Relaxed structures from a DFT study of gaseous P(NCO)3; name: tris(isocyanato)phosphine

They can include metastable forms and fragments. An ion may have rearranged or come apart. Learned potentials proposed many of the starting structures.

The neutral form of P(NCO)3 (3 C, 3 N, 3 O and 1 P atoms, singlet), relaxed in ωB97X-D3(BJ):
10
pbc="F F F"
P -0.116 -0.418 0.238
O -2.207 -1.284 -2.807
C -1.509 -0.762 -2.04
N -0.776 -0.152 -1.3
O -1.52 1.871 2.92
C -1.035 1.441 1.957
N -0.519 1.078 0.927
O 3.619 -1.078 0.191
C 2.562 -0.62 0.051
N 1.501 -0.076 -0.138

The cation of P(NCO)3 (3 C, 3 N, 3 O and 1 P atoms, charge +1, doublet), relaxed in ωB97X-D3(BJ):
10
pbc="F F F"
P 0.295 -0.218 -0.087
O 0.585 -0.791 3.592
C 0.227 -0.705 2.513
N -0.236 -0.644 1.374
O -2.13 -2.217 -2.113
C -1.508 -1.39 -1.636
N -0.876 -0.441 -1.171
O 1.688 2.932 -1.536
C 1.228 2.136 -0.863
N 0.727 1.336 -0.072

The anion of P(NCO)3 (3 C, 3 N, 3 O and 1 P atoms, charge -1, doublet), relaxed in ωB97X-D3(BJ):
10
pbc="F F F"
P 0.073 -1.168 -0.052
O -2.501 1.388 -0.911
C -1.664 0.572 -0.669
N -0.924 -0.35 -1.14
O -1.764 1.332 2.016
C -1.151 0.532 1.377
N -0.287 -0.404 1.409
O 3.87 -0.87 -0.935
C 2.738 -0.659 -0.676
N 1.609 -0.373 -0.419

The neutral form of P(NCO)2 (2 C, 2 N, 2 O and 1 P atoms, doublet), relaxed in ωB97X-D3(BJ):
7
pbc="F F F"
P 0.258 0.001 -0.962
O -3.081 -1.856 -0.572
C -2.091 -1.266 -0.415
N -1.08 -0.654 -0.178
O 2.948 1.863 1.047
C 2.016 1.267 0.689
N 1.028 0.645 0.39

The cation of P(NCO)2 (2 C, 2 N, 2 O and 1 P atoms, charge +1, singlet), relaxed in ωB97X-D3(BJ):
7
pbc="F F F"
P 0.121 0.151 -0.813
O -3.029 -1.855 -0.671
C -2.08 -1.275 -0.436
N -1.061 -0.661 -0.091
O 2.993 1.809 0.913
C 2.048 1.236 0.649
N 1.007 0.595 0.449

The anion of P(NCO)2 (2 C, 2 N, 2 O and 1 P atoms, charge -1, singlet), relaxed in ωB97X-D3(BJ):
7
pbc="F F F"
P 0.245 -0.076 -1.303
O -3.142 -1.759 0.128
C -2.107 -1.212 -0.118
N -1.081 -0.664 -0.319
O 2.913 1.825 1.074
C 2.031 1.236 0.523
N 1.141 0.65 0.015
